Relaxed structures: F-43m InP(110) on Ia-3 La2O3(110)

4 cells of InP(110) on 1 of La2O3(110), with [1-11] along [1-1-1]; the film is strained by −3.7% and −3.7% in the plane and +3.1% along its normal. The learned potential PET-MAD placed the film on the substrate, for up to three pairs of terminations. DFT then relaxed up to 6 Å on each side of the interface, with the rest of the substrate held and the rest of the film rigid, and the same atoms of each slab alone.

The strained slab of F-43m InP(110) alone (44 In and 44 P atoms), relaxed in r2SCAN+rVV10:
88
Lattice="9.8162 0 0 -3.2721 9.2548 0 0 0 35.84" pbc="T T F"
P 2.593 0.307 6.926
P -0.68 2.62 6.925
P 5.865 4.934 6.925
P 2.593 7.248 6.926
In 4.974 0.204 7.608
In 1.702 2.518 7.608
In -1.57 4.831 7.608
In 4.974 7.145 7.608
In 8.494 1.711 9.236
In 5.222 4.025 9.236
In 1.95 6.339 9.236
In -1.322 8.652 9.236
P 5.99 1.641 9.379
P 2.718 3.954 9.379
P -0.554 6.268 9.379
P 5.99 8.582 9.379
P 2.698 0.456 11.451
In 5.201 0.526 11.515
P -0.575 2.769 11.451
In 1.929 2.84 11.515
P 5.97 5.083 11.451
In -1.343 5.153 11.515
P 2.698 7.397 11.451
In 5.201 7.467 11.515
P 5.989 1.642 13.628
In 8.487 1.704 13.628
P 2.717 3.956 13.628
In 5.215 4.017 13.628
P -0.555 6.27 13.628
In 1.943 6.331 13.628
In -1.329 8.645 13.628
P 5.99 8.584 13.628
P 2.717 0.486 15.774
In 5.215 0.547 15.774
P -0.555 2.799 15.774
In 1.943 2.861 15.774
P 5.989 5.113 15.774
In -1.329 5.174 15.774
P 2.717 7.427 15.774
In 5.215 7.488 15.774
P 5.989 1.642 17.92
In 8.487 1.704 17.92
P 2.717 3.956 17.92
In 5.215 4.017 17.92
P -0.555 6.27 17.92
In 1.943 6.331 17.92
In -1.329 8.645 17.92
P 5.99 8.584 17.92
P 2.717 0.486 20.066
In 5.215 0.547 20.067
P -0.555 2.799 20.066
In 1.943 2.861 20.067
P 5.989 5.113 20.066
In -1.329 5.174 20.067
P 2.717 7.427 20.066
In 5.215 7.488 20.067
P 5.989 1.642 22.212
In 8.487 1.704 22.213
P 2.717 3.956 22.212
In 5.215 4.017 22.213
P -0.555 6.27 22.212
In 1.943 6.331 22.213
In -1.329 8.645 22.213
P 5.99 8.584 22.212
In 5.203 0.526 24.322
In 1.931 2.84 24.322
In -1.342 5.154 24.322
In 5.203 7.468 24.322
P 2.7 0.458 24.381
P -0.572 2.772 24.381
P 5.973 5.085 24.381
P 2.7 7.399 24.381
P 5.991 1.636 26.46
P 2.719 3.949 26.46
P -0.554 6.263 26.46
P 5.991 8.577 26.46
In 8.491 1.701 26.588
In 5.219 4.014 26.588
In 1.947 6.328 26.588
In -1.326 8.642 26.588
In 4.975 0.202 28.22
In 1.703 2.515 28.22
In -1.569 4.829 28.22
In 4.975 7.143 28.22
P 2.599 0.311 28.903
P -0.673 2.624 28.903
P 5.871 4.938 28.903
P 2.599 7.252 28.903

The interface (44 In, 40 La, 60 O and 44 P atoms), relaxed in r2SCAN+rVV10:
188
Lattice="9.8162 0 0 -3.2721 9.2548 0 0 0 56" pbc="T T F"
O 5.573 0.933 7.046
La 1.867 5.608 6.996
O 5.866 8.563 7.092
La 4.71 3.201 7.236
O 4.21 5.542 7.178
La -1.835 7.83 7.203
O -0.43 5.976 7.286
La 7.859 1.274 7.398
O 2.182 3.456 7.399
O 6.941 3.511 7.493
O -0.828 9.176 8.711
La 4.751 7.072 8.794
O 2.235 6.875 8.876
O -0.577 2.401 9.021
La -1.573 4.601 9.016
O 7.155 6.83 9.117
La 1.604 9.248 9.067
La 1.767 2.192 9.329
O 4.268 2.349 9.348
O 7.274 0.117 9.364
O 7.106 3.474 10.94
O 4.337 5.976 10.929
La -1.453 7.955 10.907
O -0.543 5.659 11.05
La 8.341 1.429 11.105
La 1.822 6.041 11.106
O 2.224 3.686 11.178
O 0.866 8.359 11.242
O 0.886 0.883 11.257
La 4.739 3.617 11.314
O 4.167 9.246 12.786
La 7.994 4.759 12.858
O -2.488 7.166 12.876
O 4.056 2.019 12.997
La 1.636 2.314 13.087
La 4.908 6.941 13.087
O -0.784 2.609 13.176
O 2.488 6.716 13.297
La 1.822 9.123 13.315
O 5.649 4.636 13.387
La 8.367 1.025 14.862
O 2.377 3.726 14.933
O -0.895 5.52 14.947
O 1.041 0.953 15.022
La 4.722 3.207 15.09
La -1.823 7.834 15.09
O 5.993 1.169 15.248
O 5.503 7.937 15.233
O 0.551 8.241 15.158
La 1.45 5.916 15.319
O 5.76 4.558 16.794
O 8.775 2.271 16.883
La 1.45 2.446 16.866
O 2.721 7.071 17.004
La 4.908 0 17.094
La -1.636 4.627 17.094
O 3.823 2.184 17.184
La 5.095 6.809 17.322
O -2.231 6.984 17.305
O 0.784 4.697 17.394
La 5.095 3.339 18.869
O 0.551 8.085 18.94
O 5.993 1.014 19.03
O 1.041 1.318 18.955
La 8.367 1.421 19.098
La 1.822 6.048 19.098
O 7.439 3.735 19.24
O 5.503 8.302 19.166
O 4.167 5.529 19.255
La -1.823 8.23 19.326
O 0.866 4.583 20.779
La 4.727 0.133 20.882
O 4.066 2.535 20.912
O 7.321 6.648 21.033
La 1.634 2.277 21.136
La 4.909 6.96 21.093
O 2.501 7.239 21.131
O 8.994 2.062 21.34
La -1.45 4.494 21.315
O -0.912 9.227 21.356
La 1.849 5.648 22.825
O 5.691 0.957 22.978
O 4.373 5.572 22.997
O 5.635 8.353 23.043
La 4.745 3.217 23.139
La -1.832 7.873 23.134
O 2.347 3.321 23.231
O 7.124 3.69 23.27
O -0.551 5.855 23.251
La 8.044 1.327 23.437
O 2.517 0.241 24.371
O 2.355 7.16 24.424
O -0.307 2.733 24.625
La 4.647 7.075 24.845
La -1.523 4.656 24.994
La 1.573 9.196 24.995
La 1.859 2.193 25.23
O 4.258 2.294 25.443
O 7.026 6.662 25.409
O 7.231 0.021 25.484
P 3.628 5.231 27.193
P 0.306 7.416 27.219
P 0.411 0.548 27.324
P 7.096 3.05 27.324
In -2.201 7.421 27.329
In 7.764 0.664 27.431
In 4.644 2.965 27.43
In 1.296 5.304 27.947
P 3.629 1.665 29.409
In 1.034 8.5 29.441
P 3.554 8.596 29.421
In 1.123 1.467 29.523
In 4.36 6.215 29.465
P 6.855 6.279 29.484
In 7.62 3.907 29.597
P 0.316 3.855 29.675
In 7.603 0.374 31.612
In 4.342 2.703 31.626
P 3.619 5.11 31.634
In -2.198 7.346 31.649
P 0.308 7.441 31.636
P 0.296 0.461 31.68
P 6.841 2.758 31.691
In 1.128 5.08 31.728
In 1.086 1.567 33.801
P 3.583 1.628 33.801
P 0.311 3.941 33.801
In 7.63 3.88 33.801
In 4.358 6.194 33.801
P 6.856 6.255 33.801
In 1.086 8.508 33.801
P 3.583 8.569 33.801
In 7.63 0.41 35.947
P 0.311 0.471 35.947
In 4.358 2.723 35.947
P 6.856 2.785 35.947
In 1.086 5.037 35.947
P 3.583 5.098 35.947
In -2.186 7.351 35.947
P 0.311 7.412 35.947
In 1.086 1.567 38.093
P 3.583 1.628 38.093
P 0.311 3.941 38.093
In 7.63 3.88 38.093
In 4.358 6.194 38.093
P 6.856 6.255 38.093
In 1.086 8.508 38.093
P 3.583 8.569 38.093
In 7.63 0.41 40.239
P 0.311 0.471 40.239
In 4.358 2.723 40.239
P 6.856 2.785 40.239
In 1.086 5.037 40.239
P 3.583 5.098 40.239
In -2.186 7.351 40.239
P 0.311 7.412 40.239
In 1.086 1.567 42.385
P 3.583 1.628 42.385
P 0.311 3.941 42.385
In 7.63 3.88 42.385
In 4.358 6.194 42.385
P 6.856 6.255 42.385
In 1.086 8.508 42.385
P 3.583 8.569 42.385
In 7.645 0.428 44.495
In 4.373 2.741 44.495
In 1.101 5.055 44.495
In -2.171 7.369 44.495
P 0.332 0.496 44.554
P 6.876 2.81 44.554
P 3.604 5.123 44.554
P 0.332 7.437 44.554
P 3.59 1.629 46.633
P 0.318 3.942 46.633
P 6.862 6.256 46.633
P 3.59 8.57 46.633
In 1.09 1.564 46.76
In 7.634 3.877 46.76
In 4.362 6.191 46.76
In 1.09 8.505 46.76
In 7.876 0.751 48.393
In 4.604 3.065 48.393
In 1.332 5.378 48.393
In -1.941 7.692 48.393
P 0.437 0.641 49.075
P 6.981 2.955 49.075
P 3.709 5.269 49.075
P 0.437 7.582 49.075
